Relaxed crystal structures

Ti16Al48B (Fm-3m), no spin, relaxed in r2SCAN:
{"group": "Fm-3m", "cell": {"a": 15.899}, "sites": [["B", "4a", 0, 0, 0], ["Ti", "32f", 0.1271, 0.1271, 0.1271], ["Ti", "32f", 0.3751, 0.3751, 0.3751], ["Al", "24e", 0.1333, 0, 0], ["Al", "24e", 0.3745, 0, 0], ["Al", "48g", 0.125, 0.25, 0.25], ["Al", "96j", 0, 0.1256, 0.2503]]}
